Relaxed surfaces of La2CoO4 (P42/ncm)

Miller indices refer to the conventional cell with roughly a = 5.5 Å, c = 12.6 Å. A slab's termination, or an adsorbate's site, needn't be the most stable one. Unless it was free, the lattice is the bulk crystal's, which may come from another functional.

A (111) slab (12 Co, 24 La and 48 O atoms), relaxed in r2SCAN with the first 36 atoms held:
84
Lattice="7.8218 0 0 3.9085 13.2202 0 0 0 26.5667" pbc="T T F"
O 7.826 8.626 11.275
O 3.914 4.043 11.556
Co 1.959 4.296 11.634
Co 5.87 4.296 11.634
Co 3.913 10.906 11.634
O 5.869 10.906 11.634
Co 7.824 10.906 11.634
O 9.78 10.907 11.634
O 7.825 4.549 11.712
O 7.823 13.187 11.993
O 2.291 6.478 12.311
O 5.538 6.479 12.309
O 3.915 12.991 12.627
La 7.826 2.084 12.896
La 5.965 8.665 12.988
La 9.685 8.665 12.987
La 3.916 2.027 13.078
O 3.914 10.075 13.424
O 1.96 3.717 13.502
O 5.871 3.718 13.502
O 7.825 10.581 13.58
La 3.915 5.408 13.926
La 5.774 11.99 14.017
La 9.876 11.99 14.017
La 7.827 5.352 14.108
O 7.825 7.665 14.377
O 2.293 0.956 14.695
O 5.541 0.957 14.693
O 3.917 7.469 15.011
O 7.828 2.886 15.292
Co 1.961 3.139 15.37
Co 5.872 3.139 15.37
Co 3.916 9.749 15.37
O 5.871 9.75 15.37
Co 7.827 9.749 15.37
O 9.782 9.749 15.37
O 3.914 5.299 7.926
O 7.825 5.337 7.95
O 5.854 11.915 7.949
O 9.792 11.916 7.95
Co 3.912 12.423 7.944
Co 1.962 5.776 7.961
Co 5.865 5.775 7.961
Co 7.823 12.25 8.014
O 7.825 0.91 8.926
O 3.914 0.845 9.001
O 5.896 7.477 9.003
O 9.753 7.478 9.002
La 3.913 3.249 9.316
La 7.825 3.171 9.42
La 5.785 9.816 9.38
La 9.862 9.816 9.381
O 7.823 11.039 9.614
O 1.974 4.632 9.669
O 5.853 4.63 9.669
O 3.913 11.429 9.729
La 7.824 6.55 10.203
La 3.913 6.574 10.316
La 5.885 13.197 10.259
La 9.761 13.197 10.258
O 3.912 8.862 10.775
O 1.682 2.15 11.046
O 6.147 2.149 11.048
O 3.917 3.27 15.405
O 3.915 11.985 15.72
O 1.8 5.313 15.847
O 6.034 5.312 15.848
O 7.828 11.836 16.053
La 3.918 0.836 16.668
La 7.829 0.849 16.831
La 5.809 7.454 16.77
La 9.849 7.454 16.77
O 1.957 2.907 17.478
O 5.876 2.907 17.478
La 3.917 4.259 17.524
La 7.828 4.34 17.45
O 7.825 9.444 17.502
O 3.915 9.549 17.46
La 5.923 10.914 17.494
La 9.729 10.914 17.494
O 3.918 6.466 17.834
O 7.829 6.515 17.771
O 5.822 13.108 17.774
O 9.832 13.108 17.774

A (100) slab (8 Co, 16 La and 32 O atoms), relaxed in r2SCAN with the first 24 atoms held:
56
Lattice="5.5325 0 0 0 12.6285 0 0 0 26.6983" pbc="T T F"
O 2.531 2.285 11.733
O 0.235 8.599 11.733
La 0.068 1.74 11.9
La 2.698 8.055 11.9
Co 2.766 0 11.967
La 2.834 4.574 12.034
Co 0 6.314 11.967
La 5.465 10.888 12.034
O 5.297 4.03 12.2
O 3.002 10.344 12.2
O 1.383 -0.001 13.349
O 4.149 0.265 13.349
O 1.383 6.314 13.349
O 4.149 6.579 13.349
O 3.002 4.03 14.498
O 5.297 10.344 14.498
Co 0 0 14.731
La 5.465 4.574 14.664
Co 2.766 6.314 14.731
La 2.834 10.888 14.664
La 2.698 1.74 14.799
La 0.068 8.055 14.799
O 0.235 2.285 14.965
O 2.531 8.599 14.965
O 3.683 0.053 8.113
O 0.929 6.27 8.121
Co 2.623 6.182 9.121
Co 5.388 12.617 9.134
La 2.763 1.803 9.342
O 3.053 4.153 9.317
La 5.522 4.558 9.322
La 0.124 8.12 9.336
La 2.905 10.879 9.298
O 5.289 10.466 9.369
O 0.207 2.183 9.461
O 2.545 8.52 9.506
O 4.222 6.41 10.385
O 1.469 12.462 10.381
O 4.233 0.069 10.731
O 1.45 6.056 10.726
O 4.233 6.383 15.968
O 1.45 12.37 15.973
O 4.222 0.096 16.313
O 1.469 6.148 16.318
O 2.545 2.206 17.192
O 0.207 8.497 17.237
O 5.289 4.152 17.329
La 0.124 1.806 17.362
La 2.905 4.565 17.4
La 2.763 8.117 17.356
O 3.053 10.467 17.382
La 5.522 10.872 17.377
Co 5.388 6.303 17.564
Co 2.623 12.496 17.577
O 3.683 6.367 18.586
O 0.929 12.584 18.578

A (111) slab (12 Co, 24 La and 48 O atoms), relaxed in r2SCAN with the first 37 atoms held:
84
Lattice="7.8218 0 0 3.9085 13.2202 0 0 0 26.926" pbc="T T F"
O 7.826 8.626 11.275
O 3.914 4.043 11.556
Co 1.959 4.296 11.634
Co 5.87 4.296 11.634
Co 3.913 10.906 11.634
O 5.869 10.906 11.634
Co 7.824 10.906 11.634
O 9.78 10.907 11.634
O 7.825 4.549 11.712
O 7.823 13.187 11.993
O 2.291 6.478 12.311
O 5.538 6.479 12.309
O 3.915 12.991 12.627
La 7.826 2.084 12.896
La 5.965 8.665 12.988
La 9.685 8.665 12.987
La 3.916 2.027 13.078
O 3.914 10.075 13.424
O 1.96 3.717 13.502
O 5.871 3.718 13.502
O 7.825 10.581 13.58
La 3.915 5.408 13.926
La 5.774 11.99 14.017
La 9.876 11.99 14.017
La 7.827 5.352 14.108
O 7.825 7.665 14.377
O 2.293 0.956 14.695
O 5.541 0.957 14.693
O 3.917 7.469 15.011
O 7.828 2.886 15.292
Co 1.961 3.139 15.37
Co 5.872 3.139 15.37
O 3.917 3.392 15.448
Co 3.916 9.749 15.37
O 5.871 9.75 15.37
Co 7.827 9.749 15.37
O 9.782 9.749 15.37
O 3.914 5.358 7.896
O 7.824 5.396 7.93
Co 1.966 5.783 7.958
Co 5.862 5.783 7.958
O 5.884 7.468 9.046
O 9.764 7.468 9.046
O 7.824 0.943 9.148
O 3.912 1.009 9.149
La 3.913 3.28 9.315
La 7.824 3.145 9.457
La 5.811 9.73 9.51
La 9.842 9.729 9.51
O 7.826 11.044 9.524
O 3.917 11.173 9.468
O 1.96 4.651 9.674
O 5.867 4.651 9.675
La 2.014 0.042 10.197
La 5.806 0.043 10.197
La 7.824 6.508 10.203
La 3.914 6.537 10.348
O 3.911 8.805 10.91
O 1.724 2.146 11.101
O 6.1 2.145 11.103
O 3.914 11.973 15.712
O 1.711 5.321 15.911
O 6.123 5.32 15.912
O 7.828 11.78 16.165
La 3.918 0.78 16.714
La 5.837 7.517 16.747
La 9.818 7.517 16.747
La 7.83 0.792 16.848
O 7.827 9.223 17.278
O 3.917 9.494 17.353
O 1.987 2.933 17.502
O 5.846 2.934 17.502
La 7.828 4.335 17.478
La 3.917 4.289 17.564
La 5.933 10.827 17.601
La 9.722 10.829 17.6
O 5.811 13.067 17.804
O 9.844 13.068 17.804
O 3.917 6.585 17.986
O 7.828 6.538 18.06
Co 3.916 8.318 19.045
Co 7.827 8.23 19.061
O 5.873 8.696 19.075
O 9.782 8.695 19.075

A (112) slab (16 Co, 32 La and 64 O atoms), relaxed in r2SCAN with the first 46 atoms held:
112
Lattice="7.8218 0 0 -0.0047 14.8546 0 0 0 29.2942" pbc="T T F"
O 0.004 6.56 12.064
La 3.911 14.574 12.149
La 1.861 11.186 12.238
La 5.963 11.186 12.239
O 2.291 4.221 12.526
O 5.538 4.222 12.524
O 1.96 1.249 12.984
O 5.871 1.25 12.985
Co 0.002 8.677 12.985
O 1.958 8.677 12.985
Co 3.913 8.677 12.985
O 5.869 8.676 12.984
O 2.288 13.131 13.445
O 5.536 13.133 13.443
La 1.864 6.168 13.73
La 5.965 6.167 13.731
La 3.915 2.779 13.82
O 0.001 10.794 13.906
La 0.005 2.679 13.982
O 3.914 7.422 14.508
O 3.915 10.444 14.47
O 0.001 14.849 14.508
Co 1.961 0.22 14.647
Co 5.872 0.22 14.647
O 3.917 0.445 14.786
O 0.003 4.85 14.825
O 0.004 7.872 14.786
La 3.913 12.615 15.312
O 3.917 4.5 15.388
La 0.003 12.515 15.474
La 2.054 9.126 15.564
La 5.774 9.127 15.563
O 1.63 2.163 15.849
O 6.204 2.161 15.851
Co 0.005 6.617 16.31
O 1.96 6.617 16.309
Co 3.916 6.617 16.31
O 5.871 6.618 16.31
O 1.958 14.045 16.31
O 5.869 14.044 16.309
O 1.627 11.073 16.768
O 6.201 11.072 16.77
La 0.007 0.72 17.145
La 2.057 4.108 17.056
La 5.777 4.108 17.055
O 3.914 8.734 17.231
O 0.003 4.13 8.009
O 3.913 4.143 8.001
Co 5.878 4.549 8.131
Co 1.95 4.55 8.131
O -0.001 14.312 8.147
O 3.91 14.446 8.097
La 3.912 1.805 8.845
La 0.004 1.658 8.944
La 2.022 13.326 8.968
La 5.798 13.327 8.967
O 3.915 8.757 9.201
O 1.955 3.015 9.49
O 5.873 3.008 9.485
O 1.904 5.903 9.606
O 5.921 5.9 9.608
O 1.904 10.942 9.557
O 5.92 10.948 9.561
Co 3.912 10.663 9.683
Co 0.001 10.851 9.764
O 1.779 0.292 10.332
O 6.052 0.287 10.336
La 2.118 8.086 10.402
La 5.708 8.085 10.403
La 0.003 4.776 10.539
La 3.913 4.775 10.605
O 3.908 12.771 10.629
O 0.001 9.414 11.044
O 0.004 12.507 11.049
O 3.915 2.124 11.233
Co 1.965 2.263 11.327
Co 5.865 2.263 11.327
O 0.003 2.415 11.416
O 3.912 6.933 11.61
O 3.912 10.075 11.576
La 0 14.641 12.045
La 3.918 0.682 17.209
O 0.006 8.37 17.61
O 0.005 5.211 17.705
O 3.913 12.861 17.93
Co 1.958 13.013 18.026
Co 5.869 13.013 18.026
O 0.003 13.139 18.069
O 3.917 2.793 18.248
O 3.916 5.851 18.208
O 0.007 2.549 18.652
La 0.005 10.438 18.69
La 3.917 10.434 18.8
O 2.111 0.201 18.926
O 5.725 0.201 18.926
La 1.811 7.216 18.856
La 6.022 7.215 18.856
Co 3.917 4.476 19.532
O 2.011 9.358 19.486
O 5.822 9.357 19.486
Co 0.006 4.681 19.613
O 2.017 4.383 19.739
O 5.816 4.382 19.738
O 0.006 6.555 20.088
O 1.965 12.408 20.054
O 5.861 12.407 20.053
La 1.893 2.047 20.299
La 5.943 2.047 20.299
La 3.913 13.772 20.289
La 0.002 13.646 20.373
O 3.918 1.079 21.111
O 0.007 0.934 21.192
